Relaxed structures from a DFT study of one Ga atom on free-standing monolayer 1H-MoS2 with one S vacancy in the upper face

They can include metastable forms and reference structures, such as a clean host or a free molecule. Learned potentials proposed many of the starting structures, and made any amorphous part.

A slab (GaMo27S53, net moment 1 μB), relaxed in r2SCAN+rVV10:
81
Lattice="14.2758 8.2421 0 -14.2758 8.2421 0 0 0 17" pbc="T T F"
S -0.011 0.017 6.397
S -1.604 2.797 6.431
S 1.601 13.731 6.431
S -4.763 2.773 6.5
S 1.597 2.754 6.463
S 4.756 2.769 6.521
S -9.505 5.513 6.493
S -6.344 5.523 6.511
S -3.18 5.531 6.502
S 0.002 5.53 6.493
S 3.177 5.507 6.517
S 6.345 5.513 6.525
S 9.515 5.516 6.507
S -11.112 8.282 6.463
S -7.938 8.274 6.517
S -4.764 8.274 6.522
S -1.59 8.272 6.511
S 1.591 8.263 6.511
S 4.764 8.255 6.522
S 7.933 8.264 6.512
S 11.092 8.267 6.451
S -6.349 11.014 6.525
S -3.172 11.014 6.513
S 0 11.007 6.5
S 3.18 10.999 6.502
S 6.349 11.005 6.511
S -1.59 13.749 6.451
Mo -1.551 0.97 7.939
Mo 0.045 14.691 7.939
Mo 1.519 0.899 7.977
Mo -3.166 3.686 8.043
Mo -0.006 3.666 8.016
Mo -11.123 6.438 8.016
Mo 11.13 6.449 8.028
Mo 9.535 9.184 8.049
Mo -1.574 11.942 8.05
Mo 1.589 11.934 8.043
Mo -6.343 3.688 8.064
Mo 3.158 3.665 8.066
Mo 6.341 3.683 8.083
Mo -7.936 6.436 8.064
Mo -4.759 6.436 8.071
Mo -1.587 6.433 8.058
Mo 1.586 6.427 8.063
Mo 4.758 6.425 8.08
Mo 7.94 6.435 8.072
Mo -9.543 9.178 8.066
Mo -6.353 9.184 8.08
Mo -3.171 9.188 8.074
Mo 0.003 9.181 8.064
Mo 3.175 9.178 8.071
Mo 6.352 9.178 8.074
Mo -4.753 11.935 8.072
Mo 4.758 11.927 8.058
S -1.549 2.725 9.573
S 1.521 2.691 9.576
S -4.743 2.769 9.608
S 4.74 2.759 9.628
S -9.543 5.529 9.598
S -6.349 5.519 9.623
S -3.165 5.507 9.615
S -0.002 5.489 9.598
S 3.158 5.498 9.626
S 6.352 5.519 9.635
S 9.552 5.537 9.61
S -11.204 8.247 9.576
S -7.955 8.262 9.626
S -4.759 8.268 9.631
S -1.582 8.262 9.622
S 1.585 8.26 9.623
S 4.761 8.263 9.631
S 7.957 8.27 9.622
S 11.204 8.283 9.562
S -6.34 11.017 9.635
S -3.155 11.032 9.622
S 0.007 11.026 9.608
S 3.167 11.024 9.615
S 6.345 11.017 9.622
S -1.52 13.838 9.563
S 1.566 13.815 9.573
Ga 14.138 8.181 10.603

A slab (GaMo27S53, net moment 1 μB), relaxed in r2SCAN+rVV10:
81
Lattice="14.2758 8.2421 0 -14.2758 8.2421 0 0 0 17" pbc="T T F"
Ga -0.026 14.653 5.95
S -0.014 0.028 7.803
S -1.611 2.782 7.838
S 11.067 8.255 7.843
S -1.624 13.714 7.835
S 1.634 13.694 7.815
S 1.603 2.74 7.87
S -4.77 2.759 7.91
S 4.762 2.754 7.93
S -9.49 5.493 7.901
S -6.339 5.502 7.927
S -3.18 5.509 7.918
S 0.002 5.505 7.907
S 3.175 5.488 7.931
S 6.336 5.492 7.939
S 9.496 5.495 7.912
S -4.764 8.248 7.937
S -1.592 8.241 7.924
S 1.592 8.233 7.925
S 4.759 8.231 7.938
S 7.916 8.243 7.921
S -11.096 8.271 7.859
S -7.927 8.253 7.926
S -6.35 10.992 7.938
S -3.182 10.981 7.917
S 0.001 10.965 7.896
S 3.185 10.968 7.912
S 6.347 10.985 7.925
Mo -1.576 0.945 9.333
Mo 0.051 14.666 9.312
Mo -0.005 3.638 9.425
Mo -11.113 6.428 9.412
Mo 11.113 6.44 9.422
Mo -12.738 9.123 9.378
Mo -1.571 11.91 9.441
Mo 1.583 11.905 9.439
Mo 3.16 3.644 9.474
Mo -6.345 3.667 9.478
Mo -3.166 3.662 9.454
Mo 6.341 3.663 9.495
Mo -7.931 6.416 9.475
Mo -4.757 6.413 9.488
Mo -1.587 6.407 9.473
Mo 1.583 6.402 9.479
Mo 4.752 6.402 9.497
Mo 7.93 6.415 9.482
Mo -9.534 9.159 9.467
Mo -6.35 9.163 9.494
Mo -3.171 9.164 9.485
Mo 0.001 9.155 9.471
Mo 3.172 9.155 9.484
Mo 6.345 9.158 9.488
Mo 9.523 9.164 9.451
Mo -4.753 11.915 9.479
Mo 4.755 11.909 9.468
S -1.511 13.827 10.931
S -4.744 2.742 11.018
S -1.546 2.68 10.976
S 1.523 2.657 10.983
S 4.739 2.735 11.039
S -9.547 5.515 11.004
S -6.349 5.497 11.039
S -3.162 5.478 11.032
S -0.004 5.457 11.011
S 3.154 5.471 11.042
S 6.348 5.497 11.05
S 9.553 5.522 11.014
S -11.202 8.23 10.977
S -7.955 8.243 11.038
S -4.756 8.247 11.047
S -1.581 8.24 11.034
S 1.58 8.238 11.036
S 4.756 8.242 11.048
S 7.954 8.249 11.033
S 11.196 8.264 10.958
S -6.337 10.999 11.046
S -3.148 11.017 11.026
S 0.004 11.011 11.009
S 3.157 11.009 11.022
S 6.339 10.999 11.035
S 1.554 13.811 10.954

A slab (GaMo27S53, net moment 1 μB), relaxed in r2SCAN+rVV10:
81
Lattice="14.2758 8.2421 0 -14.2758 8.2421 0 0 0 17" pbc="T T F"
Ga 12.693 9.133 5.949
S -1.58 2.799 7.818
S 11.085 8.21 7.837
S -1.575 13.689 7.845
S 1.622 13.688 7.84
S 0.035 16.449 7.802
S 1.634 2.73 7.861
S -4.762 2.751 7.896
S -9.491 5.481 7.909
S -6.333 5.494 7.926
S -3.167 5.507 7.913
S 0.03 5.51 7.902
S 3.201 5.484 7.928
S 6.362 5.479 7.939
S -11.084 8.25 7.873
S -7.919 8.237 7.932
S -4.75 8.238 7.939
S -1.571 8.237 7.927
S 1.613 8.235 7.929
S 4.778 8.226 7.939
S 7.936 8.228 7.918
S -9.493 10.979 7.931
S -6.334 10.973 7.94
S -3.162 10.966 7.922
S 0.022 10.964 7.913
S 3.198 10.967 7.92
S 6.358 10.976 7.925
S -4.751 13.708 7.912
Mo -1.53 0.942 9.315
Mo 0.048 14.638 9.335
Mo 0.029 3.637 9.414
Mo -3.156 3.651 9.44
Mo -12.728 9.124 9.379
Mo 9.547 9.159 9.44
Mo -3.125 14.636 9.423
Mo 3.166 14.651 9.427
Mo 3.182 3.638 9.469
Mo -6.329 3.656 9.472
Mo -7.922 6.402 9.481
Mo -4.744 6.401 9.485
Mo -1.567 6.396 9.469
Mo 1.609 6.398 9.477
Mo 4.778 6.395 9.495
Mo 7.96 6.401 9.479
Mo -9.523 9.146 9.475
Mo -6.337 9.146 9.498
Mo -3.155 9.148 9.489
Mo 0.021 9.146 9.481
Mo 3.193 9.149 9.49
Mo 6.368 9.147 9.486
Mo -7.916 11.892 9.496
Mo -4.738 11.893 9.483
Mo -1.561 11.898 9.453
Mo 1.606 11.901 9.456
Mo 4.772 11.897 9.476
S 11.235 8.252 10.932
S -4.72 2.729 11.009
S -1.521 2.673 10.955
S 1.543 2.658 10.979
S 0.02 5.45 11.006
S -6.334 5.481 11.038
S -3.146 5.461 11.023
S 3.179 5.464 11.04
S 6.375 5.487 11.047
S -11.196 8.223 10.985
S -7.943 8.228 11.044
S -4.742 8.229 11.049
S -1.564 8.223 11.036
S 1.604 8.228 11.041
S 4.783 8.232 11.048
S 7.985 8.24 11.026
S -9.521 10.969 11.04
S -3.138 10.995 11.034
S 0.02 10.996 11.021
S 3.181 10.997 11.034
S 6.364 10.985 11.036
S -4.7 13.744 11.015
S 4.742 13.743 11.014
S -1.504 13.796 10.96
S 1.565 13.796 10.978
S -6.324 10.982 11.051

A slab (GaMo27S53, net moment 1 μB), relaxed in r2SCAN+rVV10:
81
Lattice="14.2758 8.2421 0 -14.2758 8.2421 0 0 0 17" pbc="T T F"
Ga 0 1.808 5.918
S -0.002 16.481 7.838
S -1.603 2.768 7.878
S 1.601 2.766 7.88
S -0.001 5.513 7.942
S -11.066 8.238 7.867
S 11.063 8.237 7.866
S -9.499 10.994 7.943
S 9.497 10.994 7.942
S -4.769 13.725 7.942
S -1.57 13.722 7.907
S 1.568 13.721 7.906
S 4.767 13.725 7.941
S -6.344 5.498 7.96
S -3.183 5.51 7.953
S 3.18 5.509 7.953
S 6.342 5.497 7.961
S -7.919 8.242 7.953
S -4.755 8.248 7.972
S -1.588 8.249 7.972
S 1.585 8.249 7.972
S 4.753 8.247 7.972
S 7.916 8.242 7.952
S -6.34 10.985 7.963
S -3.167 10.988 7.965
S -0.001 10.985 7.966
S 3.165 10.987 7.965
S 6.338 10.985 7.962
Mo -12.675 9.107 9.367
Mo 12.672 9.11 9.365
Mo 0.001 14.712 9.42
Mo -0.001 3.644 9.457
Mo -3.18 3.656 9.482
Mo 3.177 3.656 9.483
Mo -11.122 6.421 9.457
Mo -7.937 6.412 9.508
Mo -4.759 6.41 9.521
Mo -1.588 6.404 9.513
Mo 1.586 6.404 9.513
Mo 4.757 6.41 9.521
Mo 7.935 6.412 9.508
Mo 11.121 6.421 9.458
Mo -9.528 9.153 9.486
Mo -6.347 9.158 9.523
Mo -3.17 9.164 9.53
Mo -0.001 9.161 9.529
Mo 3.168 9.164 9.53
Mo 6.345 9.158 9.522
Mo 9.525 9.153 9.485
Mo -7.929 11.904 9.512
Mo -4.755 11.908 9.514
Mo -1.578 11.922 9.508
Mo 1.576 11.922 9.508
Mo 4.753 11.908 9.513
Mo 7.927 11.904 9.511
S -1.555 2.652 10.979
S 1.552 2.65 10.979
S -9.548 5.513 11.045
S -0.001 5.451 11.047
S 9.547 5.513 11.046
S -11.187 8.233 11.011
S 11.185 8.235 11.01
S -1.544 13.83 11.019
S 1.544 13.83 11.02
S -4.744 2.737 11.05
S 4.742 2.737 11.051
S -6.353 5.494 11.07
S -3.167 5.468 11.064
S 3.165 5.468 11.065
S 6.351 5.494 11.071
S -7.956 8.243 11.064
S -4.761 8.241 11.082
S -1.586 8.234 11.081
S 1.584 8.234 11.081
S 4.759 8.241 11.082
S 7.954 8.243 11.064
S -6.344 10.995 11.074
S -3.163 11.012 11.076
S -0.001 11.01 11.075
S 3.161 11.012 11.076
S 6.342 10.995 11.074
